Relaxed point defects in CuLiP2N4 (C2221)

Each is one defect in a periodic cell, named by the atoms that it adds and removes. Nearby atoms may have rearranged, and its site needn't be the most stable one. Unless it was free, the lattice is the bulk crystal's, which may come from another functional.

One interstitial P atom (Cu16Li16N64P33, charge +3), loosely relaxed in r2SCAN:
129
Lattice="6.9865 -6.9604 -6.3573 6.9865 6.9604 -6.3573 6.9865 -6.9604 6.3573" pbc="T T T"
P 13.974 -1.298 -11.129
N 12.734 -0.238 -10.857
N 14.243 -2.203 -9.808
N 10.786 1.292 -9.81
P 11.805 0.034 -9.556
Cu 12.483 -3.464 -9.524
P 15.258 -3.46 -9.535
N 10.775 -1.24 -9.332
N 9.206 -3.177 -8.21
N 16.163 -3.18 -8.208
N 12.675 0.269 -8.194
N 9.214 3.756 -8.243
P 10.509 -2.186 -8.084
Li 10.497 -4.881 -7.958
Li 10.523 2.176 -8.002
Li 17.409 -4.841 -7.943
Li 13.976 -1.383 -7.939
N 11.736 -3.169 -7.679
N 10.183 -1.111 -6.788
N 13.656 -4.734 -6.636
P 9.164 0.224 -6.506
P 16.15 -6.957 -6.354
P 12.645 -3.487 -6.355
Cu 15.443 -3.51 -6.366
Cu 8.453 3.529 -6.372
Cu 18.961 -6.891 -6.329
Cu 8.394 -3.456 -6.314
Cu 11.963 0.001 -6.326
N 10.196 -5.736 -6.123
N 17.163 -5.693 -6.091
N 10.168 1.386 -6.117
N 13.592 -2.188 -6.046
P 9.622 -1.893 -5.34
N 15.212 -7.216 -5.05
N 11.677 -3.804 -5.055
N 8.433 -0.495 -5.123
N 8.279 -7.268 -5.042
P 13.975 -8.273 -4.786
Li 13.956 -5.605 -4.796
P 10.446 -4.891 -4.782
P 17.447 -4.783 -4.78
P 6.942 -1.351 -4.77
P 10.474 2.257 -4.751
Li 7.099 -5.561 -4.726
P 13.996 -1.291 -4.745
Li 6.699 1.57 -4.734
N 12.693 -7.278 -4.506
N 9.03 -4.121 -4.465
N 16.175 -3.764 -4.513
N 5.781 -0.253 -4.505
N 12.685 -0.283 -4.454
N 9.192 3.242 -4.5
Li 11.658 -2.037 -4.259
N 14.298 -9.161 -3.462
N 7.349 -2.218 -3.489
N 3.819 1.257 -3.453
N 10.75 1.303 -3.47
N 10.834 -5.696 -3.435
N 14.271 -2.183 -3.438
Cu 12.504 -10.393 -3.178
Cu 8.977 -6.998 -3.154
P 11.792 -7.001 -3.182
Cu 15.998 -6.897 -3.242
Cu 5.453 -3.51 -3.185
P 15.262 -3.455 -3.195
P 4.815 -0.006 -3.169
Cu 9.026 -0.005 -3.192
Cu 12.358 -3.893 -3.07
P 8.259 -3.546 -3.133
P 11.788 0.091 -3.116
N 14.217 -4.715 -2.952
N 10.763 -8.24 -2.91
N 3.823 -1.283 -2.939
N 7.278 2.217 -2.915
N 7.174 -4.709 -2.822
N 10.822 -1.174 -2.775
N 12.703 -6.696 -1.86
N 9.217 -3.19 -1.876
N 5.735 0.274 -1.861
N 12.7 0.388 -1.817
P 10.454 -9.133 -1.592
Li 13.976 -8.308 -1.638
P 13.906 -5.595 -1.633
Li 10.413 -4.873 -1.563
P 3.499 -2.179 -1.613
Li 7.006 -1.374 -1.591
Li 13.945 -1.345 -1.589
P 6.988 1.315 -1.594
P 6.947 -5.656 -1.536
P 10.476 -2.155 -1.546
N 15.208 -6.589 -1.393
N 11.724 -10.171 -1.335
N 8.242 -6.661 -1.315
N 4.769 -3.191 -1.319
N 11.715 -3.215 -1.306
N 8.264 0.298 -1.332
N 13.748 -11.643 -0.268
N 10.179 -8.223 -0.275
N 13.664 -4.727 -0.292
N 3.186 -1.288 -0.302
N 6.64 -4.782 -0.209
N 10.152 -1.284 -0.225
P 12.627 -10.446 -0.021
P 9.173 -6.956 -0.003
Cu 11.966 -7.011 -0.002
P 5.675 -3.471 0.011
Cu 8.47 -3.456 0.01
P 12.654 -3.461 -0.001
P 2.185 -0.032 -0.023
Cu 4.985 -0.033 -0.012
N 13.65 -9.159 0.233
N 10.198 -5.707 0.272
N 6.71 -2.224 0.257
N 13.644 -2.188 0.263
N 11.733 -10.718 1.302
N 8.253 -7.231 1.318
N 11.779 -3.796 1.335
N 4.752 -3.704 1.336
Li 10.431 -9.073 1.576
Li 7.006 -5.578 1.614
P 10.492 -4.806 1.588
Li 3.47 -2.064 1.575
Li 10.488 -2.129 1.57
N 9.237 -3.771 1.86
Cu 9.012 -6.961 3.177
P 8.298 -3.473 3.155
N 7.302 -4.729 3.447
P 7.021 -5.616 4.768
N 8.256 -6.667 5.026

One interstitial P atom (Cu16Li16N64P33, charge +2, atomic moments summing to 0.8 μB), loosely relaxed in r2SCAN:
129
Lattice="6.9865 -6.9604 -6.3573 6.9865 6.9604 -6.3573 6.9865 -6.9604 6.3573" pbc="T T T"
P 13.974 -1.295 -11.129
N 12.745 -0.226 -10.862
N 14.242 -2.201 -9.807
N 10.786 1.29 -9.812
P 11.811 0.034 -9.562
Cu 12.482 -3.47 -9.523
P 15.258 -3.458 -9.534
N 10.793 -1.248 -9.353
N 9.227 -3.185 -8.243
N 16.159 -3.179 -8.207
N 12.676 0.271 -8.2
N 9.22 3.752 -8.244
P 10.508 -2.174 -8.089
Li 10.494 -4.873 -7.954
Li 10.53 2.17 -7.999
Li 17.403 -4.843 -7.941
Li 13.963 -1.38 -7.934
N 11.736 -3.164 -7.676
N 10.188 -1.099 -6.82
N 13.652 -4.736 -6.636
P 9.178 0.215 -6.509
P 16.148 -6.958 -6.35
Cu 8.418 -3.474 -6.355
Cu 15.433 -3.501 -6.363
Cu 8.457 3.531 -6.373
Cu 18.954 -6.881 -6.326
P 12.639 -3.489 -6.35
Cu 12.001 0.022 -6.316
N 10.206 -5.742 -6.115
N 17.158 -5.693 -6.09
N 10.174 1.385 -6.114
N 13.597 -2.196 -6.04
P 9.606 -1.915 -5.361
N 8.416 -0.475 -5.139
N 8.286 -7.273 -5.04
N 15.208 -7.212 -5.048
N 11.681 -3.81 -5.047
P 13.976 -8.276 -4.786
Li 13.945 -5.603 -4.794
P 10.446 -4.896 -4.766
P 17.446 -4.783 -4.78
P 6.941 -1.348 -4.788
P 10.476 2.253 -4.752
Li 7.125 -5.546 -4.724
P 13.987 -1.294 -4.74
Li 6.742 1.546 -4.74
N 12.693 -7.287 -4.502
N 16.173 -3.765 -4.513
N 5.785 -0.241 -4.496
N 9.193 3.242 -4.497
N 9.035 -4.174 -4.424
N 12.677 -0.291 -4.447
Li 11.592 -2.022 -4.277
N 14.299 -9.166 -3.466
N 7.359 -2.224 -3.51
N 3.817 1.258 -3.453
N 10.752 1.305 -3.467
N 10.858 -5.702 -3.424
N 14.279 -2.179 -3.431
Cu 12.501 -10.401 -3.174
P 11.802 -7.005 -3.173
Cu 15.998 -6.892 -3.243
Cu 5.455 -3.517 -3.192
P 15.264 -3.455 -3.193
P 4.819 -0.004 -3.172
Cu 8.999 0.013 -3.201
Cu 8.976 -7.009 -3.147
Cu 12.356 -3.868 -3.07
P 8.265 -3.554 -3.137
P 11.783 0.089 -3.107
N 14.213 -4.71 -2.951
N 10.766 -8.241 -2.904
N 3.823 -1.279 -2.938
N 7.278 2.219 -2.913
N 7.161 -4.698 -2.808
N 10.817 -1.163 -2.755
N 12.72 -6.705 -1.858
N 9.211 -3.18 -1.871
N 5.734 0.273 -1.858
N 12.704 0.386 -1.814
P 10.454 -9.136 -1.588
Li 13.992 -8.311 -1.631
P 13.914 -5.596 -1.632
Li 10.408 -4.869 -1.565
P 3.503 -2.179 -1.615
Li 7.014 -1.381 -1.606
Li 13.94 -1.338 -1.584
P 6.986 1.314 -1.593
P 6.943 -5.655 -1.536
P 10.472 -2.15 -1.541
N 15.223 -6.575 -1.4
N 11.71 -10.186 -1.336
N 8.238 -6.662 -1.314
N 4.771 -3.191 -1.32
N 11.712 -3.213 -1.301
N 8.262 0.298 -1.328
N 13.74 -11.636 -0.27
N 10.172 -8.229 -0.271
N 13.666 -4.726 -0.293
N 3.186 -1.289 -0.303
N 6.637 -4.782 -0.204
N 10.143 -1.288 -0.213
P 12.625 -10.437 -0.021
P 9.168 -6.959 -0.002
Cu 11.962 -6.999 -0.001
P 5.675 -3.47 0.011
Cu 8.468 -3.465 0.004
P 12.655 -3.463 0.001
P 2.19 -0.031 -0.02
Cu 4.99 -0.032 -0.009
N 13.593 -9.133 0.226
N 10.191 -5.709 0.271
N 6.71 -2.222 0.254
N 13.645 -2.189 0.267
N 11.725 -10.717 1.301
N 8.245 -7.231 1.318
N 11.776 -3.797 1.334
N 4.751 -3.701 1.337
Li 10.441 -9.075 1.577
Li 6.998 -5.582 1.617
P 10.491 -4.81 1.585
Li 3.473 -2.063 1.578
Li 10.488 -2.137 1.568
N 9.23 -3.779 1.846
P 8.302 -3.477 3.146
Cu 9.009 -6.96 3.179
N 7.306 -4.733 3.446
P 7.017 -5.609 4.774
N 8.257 -6.661 5.033

N in place of one Li atom (Cu16Li15N65P32, charge -2), loosely relaxed in r2SCAN:
128
Lattice="6.9865 -6.9604 -6.3573 6.9865 6.9604 -6.3573 6.9865 -6.9604 6.3573" pbc="T T T"
P 13.971 -1.327 -11.123
N 12.631 -0.452 -10.834
N 14.255 -2.257 -9.809
P 11.787 -0.044 -9.497
N 10.695 -1.299 -9.284
N 9.217 -3.247 -8.248
N 16.205 -3.211 -8.249
N 9.223 3.761 -8.216
Li 10.47 -4.867 -7.955
P 10.451 -2.186 -7.965
Li 13.978 -1.433 -7.968
N 12.517 0.037 -8.02
Li 10.495 2.108 -7.958
Li 17.48 -4.84 -7.944
N 11.748 -3.196 -7.671
N 13.733 -4.749 -6.697
N 10.105 -1.306 -6.638
Cu 8.478 -3.509 -6.356
P 12.728 -3.494 -6.396
Cu 15.51 -3.505 -6.366
P 9.146 -0.014 -6.368
Cu 8.461 3.481 -6.376
P 9.155 -6.951 -6.335
Cu 19.029 -6.85 -6.288
Cu 11.848 -0.122 -6.191
N 10.17 -5.675 -6.08
N 17.177 -5.704 -6.087
N 13.73 -2.232 -6.09
N 10.162 1.254 -6.088
N 15.225 -7.242 -5.064
N 11.92 -3.842 -5.051
N 8.221 -0.261 -5.053
N 8.317 -7.403 -5.04
P 13.973 -8.281 -4.786
Li 13.941 -5.58 -4.798
P 17.496 -4.807 -4.755
P 10.559 -4.745 -4.803
Li 10.743 -2.04 -4.782
P 6.965 -1.309 -4.8
P 14.002 -1.333 -4.765
Li 6.962 1.369 -4.799
P 10.467 2.169 -4.776
N 9.52 -3.494 -4.594
N 12.711 -7.25 -4.525
N 16.214 -3.784 -4.492
N 5.694 -0.281 -4.531
N 12.728 -0.318 -4.463
N 9.191 3.178 -4.521
N 7.801 -4.84 -3.557
N 14.281 -9.18 -3.467
N 10.833 -5.661 -3.477
N 7.293 -2.206 -3.494
N 10.8 1.279 -3.457
N 17.754 -5.732 -3.444
P 8.437 -3.408 -3.392
N 14.305 -2.221 -3.444
Cu 8.872 -6.524 -3.273
Cu 12.477 -10.416 -3.186
P 11.779 -6.965 -3.207
Cu 15.982 -6.973 -3.195
P 15.301 -3.496 -3.178
Cu 5.528 -3.423 -3.189
P 4.79 -0.007 -3.206
Cu 9.005 -0.035 -3.211
P 11.804 0.017 -3.153
Cu 5.483 3.481 -3.189
P 8.286 3.465 -3.2
Cu 12.514 -3.504 -3.149
N 7.303 2.175 -2.95
N 10.804 -8.237 -2.939
N 6.579 -5.103 -2.906
N 14.288 -4.757 -2.915
N 3.788 -1.273 -2.931
N 10.804 -1.235 -2.889
N 12.708 -6.691 -1.887
N 9.204 -3.133 -1.933
N 5.729 0.27 -1.893
N 12.712 0.306 -1.84
P 10.473 -9.121 -1.63
Li 13.962 -8.34 -1.613
P 13.963 -5.661 -1.606
Li 10.392 -4.821 -1.643
P 3.498 -2.156 -1.593
P 10.472 -2.156 -1.597
Li 7.027 -1.435 -1.622
Li 13.981 -1.354 -1.574
P 7.011 1.283 -1.634
P 6.735 -5.812 -1.489
N 11.731 -10.147 -1.327
N 8.136 -6.693 -1.31
N 15.223 -6.683 -1.33
N 4.743 -3.175 -1.299
N 11.73 -3.202 -1.329
N 8.273 0.261 -1.342
N 13.676 -11.659 -0.321
N 10.137 -8.215 -0.32
N 13.651 -4.762 -0.294
N 10.176 -1.28 -0.267
N 3.215 -1.224 -0.308
N 6.591 -4.808 -0.206
Cu 8.456 -3.472 -0.082
P 12.665 -10.441 -0.005
P 9.118 -6.957 -0.043
Cu 11.929 -6.969 -0.037
P 5.646 -3.492 0.014
P 12.657 -3.486 -0.016
Cu 4.987 -0.023 -0.034
P 9.184 -0.012 -0.007
N 13.653 -9.15 0.236
N 10.141 -5.693 0.226
N 6.69 -2.246 0.267
N 13.676 -2.242 0.259
N 11.722 -10.699 1.297
N 8.262 -7.254 1.321
N 11.739 -3.794 1.299
N 4.712 -3.729 1.326
Li 10.467 -9.072 1.553
Li 6.992 -5.616 1.603
P 10.457 -4.804 1.551
Li 3.361 -2.061 1.573
Li 10.566 -2.091 1.582
N 9.193 -3.776 1.811
N 10.765 -5.702 2.876
P 8.296 -3.497 3.148
Cu 8.984 -6.949 3.187
N 7.293 -4.765 3.415
P 6.992 -5.62 4.772
N 8.252 -6.652 5.047

N in place of one Li atom (Cu16Li15N65P32, charge -4), loosely relaxed in r2SCAN:
128
Lattice="6.9865 -6.9604 -6.3573 6.9865 6.9604 -6.3573 6.9865 -6.9604 6.3573" pbc="T T T"
P 14.001 -1.34 -11.093
N 12.625 -0.482 -10.867
N 14.259 -2.288 -9.78
P 11.809 -0.021 -9.564
N 10.772 -1.26 -9.221
N 9.208 -3.2 -8.259
N 12.73 0.309 -8.253
N 9.299 3.626 -8.294
N 16.223 -3.183 -8.22
Li 17.777 -4.793 -7.962
Li 14.003 -1.363 -7.964
Li 10.513 2.034 -7.978
Li 10.327 -4.985 -7.851
P 10.476 -2.197 -7.942
N 11.738 -3.23 -7.656
N 13.678 -4.802 -6.644
N 10.153 -1.32 -6.616
Cu 8.339 -3.505 -6.533
Cu 11.955 -0.032 -6.454
P 12.709 -3.513 -6.367
Cu 15.5 -3.534 -6.395
P 9.165 -0.035 -6.359
Cu 8.66 3.848 -6.326
Cu 19.152 -6.636 -6.236
N 17.108 -5.68 -6.131
N 13.764 -2.267 -6.135
N 10.171 1.225 -6.081
N 6.756 4.688 -6.068
P 8.472 -6.022 -5.895
N 10.132 -5.606 -5.914
N 7.579 -4.89 -5.403
N 15.208 -7.252 -5.067
N 8.24 -0.315 -5.054
N 11.873 -3.743 -5.008
N 8.331 -7.401 -4.941
P 13.927 -8.272 -4.796
Li 13.929 -5.61 -4.782
P 17.461 -4.818 -4.814
Li 10.631 -2.065 -4.755
P 6.988 -1.372 -4.778
P 13.993 -1.376 -4.789
Li 7.014 1.342 -4.775
P 10.494 2.147 -4.771
P 10.549 -4.675 -4.663
N 12.615 -0.46 -4.633
N 12.685 -7.236 -4.5
N 16.178 -3.828 -4.534
N 5.734 -0.315 -4.506
N 9.213 3.134 -4.474
N 9.493 -3.541 -4.247
N 14.272 -9.169 -3.48
N 17.771 -5.737 -3.511
N 14.328 -2.256 -3.465
N 10.838 1.218 -3.467
N 10.875 -5.588 -3.355
N 7.301 -2.226 -3.447
N 3.797 1.227 -3.447
Cu 12.388 -10.251 -3.256
Cu 5.589 -3.617 -3.318
P 11.795 -0.104 -3.255
Cu 15.971 -7.012 -3.203
P 11.777 -6.923 -3.182
P 15.313 -3.544 -3.191
P 4.795 -0.065 -3.18
Cu 8.997 -0.057 -3.181
P 8.309 3.436 -3.161
Cu 8.898 -6.865 -3.123
P 8.358 -3.455 -3.127
Cu 12.556 -3.448 -3.099
Cu 5.504 3.435 -3.143
N 3.826 -1.351 -2.951
N 10.672 -8.104 -2.925
N 14.272 -4.794 -2.916
N 10.745 -1.289 -2.892
N 7.308 2.155 -2.895
N 7.404 -4.696 -2.768
N 12.896 0.017 -2.122
N 12.723 -6.729 -1.86
N 5.698 0.243 -1.859
N 9.18 -3.107 -1.736
P 10.429 -9.014 -1.611
Li 13.856 -8.395 -1.598
P 13.975 -5.685 -1.591
P 7.017 -5.621 -1.559
P 3.587 -2.28 -1.586
Li 6.936 -1.425 -1.592
P 6.971 1.246 -1.594
Li 10.451 -4.796 -1.537
P 10.491 -2.145 -1.536
Li 14.247 -1.344 -1.509
N 11.788 -9.808 -1.383
N 4.87 -3.373 -1.448
N 15.245 -6.71 -1.327
N 11.752 -3.185 -1.281
N 8.227 0.207 -1.326
N 8.224 -6.69 -1.248
N 12.785 -11.882 -0.82
N 13.64 -4.808 -0.281
N 3.292 -1.556 -0.277
N 10.108 -8.203 -0.24
N 6.697 -4.796 -0.198
N 10.24 -1.224 -0.238
P 12.593 -10.452 -0.083
Cu 11.964 -6.958 0.011
P 5.665 -3.526 -0.035
P 12.712 -3.504 0.004
Cu 4.554 -0.062 -0.015
P 9.174 -0.016 -0.015
P 9.138 -6.944 0.063
Cu 8.452 -3.449 0.066
N 13.667 -9.226 0.253
N 10.168 -5.687 0.299
N 6.641 -2.226 0.255
N 11.678 -10.699 1.243
N 4.776 -3.831 1.296
N 11.792 -3.799 1.334
N 8.233 -7.239 1.389
Li 10.451 -9.106 1.577
Li 6.88 -5.656 1.58
P 10.504 -4.797 1.613
Li 10.637 -2.072 1.598
Li 3.059 -1.73 1.561
N 9.272 -3.727 1.862
P 8.285 -3.49 3.136
N 7.291 -4.755 3.331
Cu 9.024 -6.97 3.415
P 6.858 -5.673 4.613
N 8.185 -6.431 5.193

N in place of one Li atom (Cu16Li15N65P32, charge -1, atomic moments summing to 0.9 μB), loosely relaxed in r2SCAN:
128
Lattice="6.9865 -6.9604 -6.3573 6.9865 6.9604 -6.3573 6.9865 -6.9604 6.3573" pbc="T T T"
P 13.968 -1.325 -11.125
N 12.638 -0.437 -10.83
N 14.266 -2.24 -9.805
N 10.775 1.232 -9.799
P 11.771 -0.058 -9.507
N 10.693 -1.305 -9.286
N 9.215 -3.249 -8.247
N 16.198 -3.21 -8.243
N 9.222 3.758 -8.216
Li 10.476 -4.869 -7.965
P 10.449 -2.193 -7.964
Li 13.98 -1.437 -7.965
N 12.53 0.046 -8.042
Li 17.48 -4.837 -7.946
Li 10.468 2.097 -7.95
N 11.748 -3.198 -7.672
N 13.733 -4.751 -6.698
N 10.119 -1.302 -6.641
Cu 8.468 -3.505 -6.366
P 12.734 -3.492 -6.401
Cu 15.509 -3.512 -6.362
P 9.15 -0.017 -6.368
Cu 8.463 3.476 -6.377
P 9.158 -6.947 -6.347
Cu 19.026 -6.855 -6.291
Cu 11.861 -0.124 -6.213
N 10.173 -5.672 -6.088
N 17.178 -5.707 -6.088
N 13.73 -2.227 -6.094
N 10.164 1.251 -6.085
N 15.216 -7.238 -5.064
N 11.927 -3.843 -5.05
N 8.31 -7.377 -5.043
N 8.232 -0.275 -5.048
P 13.967 -8.277 -4.782
Li 13.939 -5.577 -4.799
P 17.493 -4.814 -4.76
P 10.567 -4.734 -4.822
Li 10.747 -2.033 -4.784
P 6.977 -1.318 -4.804
P 13.998 -1.333 -4.765
Li 6.97 1.361 -4.796
P 10.462 2.168 -4.774
N 9.513 -3.497 -4.607
N 12.694 -7.253 -4.516
N 16.215 -3.79 -4.491
N 5.706 -0.297 -4.527
N 12.72 -0.322 -4.469
N 9.189 3.178 -4.519
N 14.277 -9.18 -3.467
N 10.792 -5.656 -3.484
N 7.805 -4.848 -3.545
N 7.306 -2.236 -3.5
N 10.802 1.28 -3.455
P 8.473 -3.4 -3.381
N 14.306 -2.221 -3.447
Cu 8.879 -6.501 -3.297
Cu 12.47 -10.411 -3.184
P 11.764 -6.959 -3.203
Cu 15.972 -6.973 -3.194
Cu 5.516 -3.471 -3.171
P 15.299 -3.497 -3.179
P 4.8 -0.015 -3.206
Cu 9.008 -0.028 -3.208
P 11.804 0.017 -3.155
Cu 5.488 3.48 -3.188
P 8.284 3.467 -3.199
Cu 12.519 -3.498 -3.149
N 7.298 2.18 -2.951
N 10.729 -8.19 -2.929
N 6.608 -5.094 -2.912
N 14.285 -4.758 -2.913
N 3.811 -1.299 -2.94
N 10.802 -1.235 -2.888
N 12.691 -6.683 -1.887
N 9.224 -3.148 -1.929
N 5.733 0.265 -1.892
N 12.713 0.299 -1.843
P 10.456 -9.115 -1.623
Li 13.956 -8.341 -1.614
P 13.96 -5.661 -1.603
Li 10.442 -4.811 -1.62
P 3.494 -2.16 -1.596
P 10.485 -2.151 -1.59
Li 7.04 -1.429 -1.621
Li 13.981 -1.358 -1.576
P 7.012 1.283 -1.636
P 6.737 -5.81 -1.463
N 11.73 -10.125 -1.333
N 8.142 -6.674 -1.311
N 15.217 -6.688 -1.326
N 4.749 -3.191 -1.31
N 11.743 -3.195 -1.326
N 8.274 0.261 -1.344
N 13.668 -11.662 -0.325
N 10.128 -8.214 -0.311
N 13.653 -4.765 -0.288
N 10.169 -1.284 -0.262
N 3.213 -1.227 -0.312
N 6.589 -4.8 -0.202
Cu 8.458 -3.469 -0.077
P 12.665 -10.44 -0.013
P 9.122 -6.951 -0.029
Cu 11.934 -6.972 -0.028
P 5.642 -3.484 0.022
P 12.663 -3.487 -0.009
Cu 4.99 -0.027 -0.035
P 9.179 -0.013 -0.007
N 13.659 -9.157 0.236
N 10.145 -5.691 0.227
N 6.683 -2.24 0.266
N 13.681 -2.241 0.263
N 11.727 -10.704 1.299
N 8.254 -7.245 1.322
N 11.74 -3.791 1.304
N 4.705 -3.722 1.327
Li 10.454 -9.076 1.546
Li 6.985 -5.615 1.611
P 10.461 -4.805 1.556
Li 3.361 -2.065 1.571
Li 10.546 -2.103 1.58
N 9.194 -3.781 1.815
N 10.77 -5.714 2.875
P 8.293 -3.498 3.149
Cu 8.993 -6.944 3.183
N 7.284 -4.762 3.413
P 6.988 -5.622 4.767
N 8.253 -6.653 5.04

N in place of one Li atom (Cu16Li15N65P32, charge -3, atomic moments summing to 0.8 μB), loosely relaxed in r2SCAN:
128
Lattice="6.9865 -6.9604 -6.3573 6.9865 6.9604 -6.3573 6.9865 -6.9604 6.3573" pbc="T T T"
P 13.989 -1.362 -11.094
N 12.642 -0.462 -10.866
N 14.239 -2.295 -9.776
P 11.809 -0.018 -9.561
N 10.771 -1.259 -9.225
N 9.29 3.635 -8.292
N 9.195 -3.196 -8.223
N 16.209 -3.184 -8.224
N 12.722 0.31 -8.246
Li 17.735 -4.8 -7.957
Li 13.988 -1.36 -7.962
Li 10.516 2.046 -7.978
Li 10.388 -4.963 -7.882
P 10.471 -2.189 -7.941
N 11.729 -3.228 -7.656
N 13.666 -4.797 -6.646
N 10.155 -1.305 -6.614
P 12.702 -3.507 -6.369
Cu 15.484 -3.522 -6.395
P 9.162 -0.021 -6.359
Cu 11.952 -0.021 -6.437
Cu 8.486 -3.443 -6.332
Cu 8.644 3.82 -6.345
Cu 19.171 -6.587 -6.214
N 17.143 -5.697 -6.131
N 6.708 -2.295 -6.102
N 13.743 -2.256 -6.127
N 10.167 1.237 -6.084
N 6.74 4.684 -6.073
P 8.577 -6.16 -5.966
N 10.173 -5.641 -5.941
N 7.702 -4.963 -5.462
N 15.217 -7.242 -5.058
N 8.234 -0.313 -5.055
N 8.35 -7.461 -4.957
N 11.856 -3.741 -5.012
P 13.939 -8.263 -4.793
Li 13.954 -5.6 -4.778
P 17.454 -4.811 -4.811
Li 10.621 -2.062 -4.755
P 6.983 -1.367 -4.779
P 13.984 -1.362 -4.785
Li 7.003 1.341 -4.775
P 10.486 2.156 -4.773
P 10.555 -4.691 -4.671
N 12.627 -0.425 -4.612
N 12.689 -7.223 -4.501
N 16.157 -3.836 -4.542
N 5.723 -0.324 -4.519
N 9.207 3.15 -4.48
N 9.428 -3.566 -4.327
N 14.272 -9.159 -3.473
N 17.779 -5.727 -3.509
N 14.32 -2.247 -3.464
N 10.827 1.23 -3.464
N 10.854 -5.597 -3.363
N 7.303 -2.222 -3.447
N 3.8 1.229 -3.447
Cu 12.406 -10.259 -3.256
Cu 5.575 -3.601 -3.303
Cu 15.978 -6.997 -3.195
P 11.774 -6.929 -3.181
P 15.305 -3.54 -3.19
P 4.795 -0.065 -3.184
P 11.789 -0.087 -3.242
Cu 8.993 -0.044 -3.184
P 8.296 3.433 -3.167
Cu 8.892 -6.895 -3.134
P 8.343 -3.458 -3.125
Cu 12.544 -3.457 -3.113
Cu 5.492 3.441 -3.146
N 3.816 -1.342 -2.954
N 10.676 -8.117 -2.937
N 14.26 -4.783 -2.908
N 10.746 -1.288 -2.896
N 7.304 2.151 -2.898
N 7.379 -4.7 -2.797
N 12.85 0.045 -2.069
N 12.715 -6.727 -1.861
N 5.701 0.241 -1.863
N 9.201 -3.148 -1.762
P 10.417 -9.02 -1.622
Li 13.898 -8.375 -1.597
P 13.967 -5.679 -1.587
P 7.006 -5.62 -1.567
P 3.577 -2.269 -1.593
Li 6.943 -1.415 -1.594
P 6.97 1.247 -1.593
Li 10.461 -4.809 -1.534
P 10.491 -2.154 -1.546
Li 14.195 -1.361 -1.532
N 11.766 -9.849 -1.39
N 4.862 -3.354 -1.435
N 8.225 -6.681 -1.264
N 15.239 -6.705 -1.326
N 11.752 -3.189 -1.288
N 8.231 0.217 -1.324
N 12.896 -11.854 -0.707
N 10.107 -8.2 -0.257
N 13.627 -4.813 -0.272
N 3.285 -1.525 -0.29
N 6.701 -4.784 -0.208
N 10.204 -1.254 -0.244
P 12.559 -10.413 -0.074
Cu 11.954 -6.95 0.007
P 5.667 -3.516 -0.031
P 12.698 -3.509 0.007
Cu 4.624 -0.118 0.035
P 9.175 -0.021 -0.014
P 9.134 -6.939 0.051
Cu 8.453 -3.462 0.058
N 10.161 -5.685 0.301
N 6.647 -2.215 0.258
N 11.663 -10.671 1.259
N 4.766 -3.814 1.296
N 11.776 -3.792 1.335
N 8.235 -7.238 1.38
Li 10.413 -9.091 1.578
Li 6.892 -5.638 1.583
P 10.497 -4.795 1.616
Li 10.615 -2.075 1.597
Li 3.097 -1.817 1.555
N 9.264 -3.73 1.878
P 8.288 -3.475 3.155
Cu 9.007 -6.982 3.357
N 7.279 -4.733 3.355
P 6.858 -5.666 4.617
N 8.19 -6.471 5.151
